Relaxed structures from a DFT study of one Rh atom on free-standing monolayer 1T-HfSe2 with one Se vacancy in the upper face

They can include metastable forms and reference structures, such as a clean host or a free molecule. Learned potentials proposed many of the starting structures, and made any amorphous part.

A slab (Hf16RhSe31, net moment 3 μB), relaxed in r2SCAN+rVV10:
48
Lattice="15.019 0 0 -7.5095 13.0068 0 0 0 17" pbc="T T F"
Rh 13.066 3.314 6.642
Se 10.919 2.118 6.852
Se 0.1 2.009 7.02
Se 3.944 2.259 7
Se -1.878 5.691 7.002
Se 7.508 8.482 6.996
Se 1.905 5.446 7.086
Se 9.346 5.427 7.113
Se 3.763 8.675 7.139
Se 7.452 2.175 7.179
Se 5.645 5.415 7.152
Se -3.767 8.704 7.179
Se -0.014 8.729 7.159
Se -5.674 11.935 7.22
Se -1.874 11.939 7.208
Se 1.839 11.903 7.163
Se 5.712 11.958 7.196
Hf 2.172 1.26 8.406
Hf 12.871 1.309 8.352
Hf 7.515 10.499 8.433
Hf -0.085 4.277 8.492
Hf 11.319 4.322 8.529
Hf 9.359 1.105 8.731
Hf 3.753 4.416 8.706
Hf 5.58 7.528 8.725
Hf 9.461 7.495 8.735
Hf 1.834 7.589 8.656
Hf -3.741 10.817 8.739
Hf 3.734 10.848 8.676
Hf 5.721 1.076 8.8
Hf 7.521 4.323 8.767
Hf -1.855 7.582 8.754
Hf 0.012 10.846 8.752
Se 11.346 0.07 10.146
Se 1.821 3.19 10.108
Se 3.64 0.07 10.211
Se 13.166 3.182 10.201
Se 9.449 3.285 10.218
Se 0.013 6.428 10.197
Se 5.699 9.795 10.182
Se 9.302 9.769 10.208
Se 5.606 3.285 10.284
Se 11.288 6.431 10.259
Se 3.722 6.513 10.294
Se 7.508 6.515 10.269
Se 1.914 9.748 10.267
Se -1.89 9.766 10.311
Se 7.526 0.006 10.358

A slab (Hf16RhSe31, net moment 3 μB), relaxed in r2SCAN+rVV10:
48
Lattice="15.019 0 0 -7.5095 13.0068 0 0 0 17" pbc="T T F"
Se -0.001 2.416 6.806
Se -5.421 11.802 6.805
Se 5.415 11.801 6.802
Se 3.894 2.251 6.862
Se 11.121 2.251 6.862
Se 7.508 8.51 6.861
Se 7.507 2.191 7.044
Se 5.649 5.41 7.043
Se 9.366 5.41 7.043
Se -1.899 5.469 7.051
Se 1.893 5.47 7.051
Se -3.724 8.632 7.051
Se 3.719 8.632 7.05
Se -0.002 8.673 7.076
Se -1.828 11.917 7.051
Se 1.823 11.917 7.05
Rh 15.015 0.001 7.163
Hf 2.062 1.194 8.261
Hf 12.952 1.193 8.261
Hf 7.507 10.625 8.261
Hf 5.673 1.061 8.589
Hf 9.34 1.062 8.588
Hf 0.001 4.332 8.561
Hf 3.76 4.386 8.587
Hf 11.261 4.386 8.588
Hf -1.867 7.597 8.649
Hf 1.861 7.598 8.649
Hf 5.59 7.559 8.586
Hf 9.422 7.558 8.588
Hf -3.763 10.841 8.56
Hf -0.001 10.823 8.648
Hf 3.76 10.843 8.559
Hf 7.51 4.332 8.673
Se 3.644 0.051 10.037
Se 11.37 0.051 10.037
Se 1.864 3.134 10.038
Se 13.15 3.134 10.037
Se 5.727 9.826 10.037
Se 9.286 9.827 10.037
Se 5.606 3.241 10.149
Se 9.407 3.24 10.149
Se 7.507 6.532 10.148
Se 7.507 0.024 10.198
Se -0.002 6.468 10.182
Se 3.774 6.494 10.197
Se 11.241 6.493 10.197
Se -1.912 9.775 10.182
Se 1.908 9.776 10.182

A slab (Hf16RhSe31, net moment 3 μB), relaxed in r2SCAN+rVV10:
48
Lattice="15.019 0 0 -7.5095 13.0068 0 0 0 17" pbc="T T F"
Se -5.535 11.859 6.822
Se 5.529 11.859 6.823
Se 3.903 2.257 6.92
Se 11.112 2.257 6.921
Se 7.507 2.232 7.023
Se -3.738 8.625 7.013
Se -0.002 8.618 7.033
Se 3.734 8.625 7.013
Se 7.507 8.724 7.036
Se -1.846 11.939 6.985
Se 1.84 11.939 6.985
Se -0.002 2.096 7.089
Se -1.867 5.377 7.07
Se 1.861 5.376 7.069
Se 5.636 5.453 7.079
Se 9.378 5.453 7.079
Hf 2.096 1.009 8.306
Hf 12.918 1.01 8.307
Hf -3.726 10.8 8.505
Hf -0.002 10.809 8.528
Hf 3.725 10.801 8.506
Hf 7.508 11.144 8.498
Hf 5.685 1.095 8.555
Hf 9.329 1.094 8.556
Hf 3.769 4.359 8.629
Hf 7.509 4.394 8.65
Hf 11.249 4.358 8.63
Hf -1.878 7.545 8.611
Hf 1.874 7.547 8.61
Hf 5.67 7.665 8.58
Hf 9.344 7.666 8.58
Hf 0 4.268 8.667
Rh -0.002 0.443 9.652
Se 1.905 3.119 10.095
Se 13.109 3.118 10.094
Se -1.882 9.764 10.105
Se 1.877 9.763 10.106
Se -5.669 9.894 10.067
Se 5.663 9.894 10.067
Se -3.764 13.003 10.059
Se -0.002 12.98 10.122
Se 3.759 13.003 10.059
Se 5.64 3.234 10.158
Se 9.373 3.234 10.159
Se -0.002 6.474 10.178
Se 3.769 6.523 10.161
Se 11.246 6.523 10.161
Se 7.507 6.566 10.177

A slab (Hf16RhSe31, net moment 3 μB), relaxed in r2SCAN+rVV10:
48
Lattice="15.019 0 0 -7.5095 13.0068 0 0 0 17" pbc="T T F"
Se -0.008 2.225 6.871
Se -5.587 11.89 6.872
Se 5.566 11.888 6.872
Se 3.764 2.176 6.985
Se 7.508 2.17 7.017
Se 11.244 2.177 6.994
Se -1.895 5.427 7.002
Se 1.875 5.43 6.995
Se 5.63 5.423 7.019
Se 9.386 5.423 7.028
Se -3.758 8.657 7.003
Se -0.009 8.669 7.026
Se 3.738 8.659 7
Se 7.504 8.653 6.994
Se -1.872 11.918 6.996
Se 1.855 11.919 7
Hf 1.727 1 8.488
Hf 13.269 1.007 8.481
Hf 5.586 1.091 8.538
Hf 9.411 1.087 8.547
Hf -0.001 4.317 8.533
Hf 3.738 4.296 8.538
Hf 5.645 7.609 8.548
Hf -3.776 10.852 8.538
Hf 3.773 10.853 8.545
Hf 7.503 10.991 8.48
Hf 7.499 4.329 8.573
Hf 11.268 4.298 8.553
Hf -1.894 7.582 8.58
Hf 1.886 7.583 8.582
Hf 9.354 7.611 8.554
Hf -0.003 10.854 8.583
Rh 7.495 13 10.017
Se 7.496 0.007 10.112
Se 11.303 0 10.084
Se 1.84 3.205 10.079
Se 5.614 3.243 10.125
Se 9.382 3.243 10.129
Se 13.165 3.193 10.087
Se -0.013 6.478 10.113
Se 3.752 6.491 10.114
Se 7.498 6.507 10.129
Se 11.247 6.495 10.122
Se -1.905 9.758 10.114
Se 1.876 9.756 10.115
Se 5.651 9.795 10.085
Se 9.344 9.808 10.089
Se -3.812 13.003 10.08
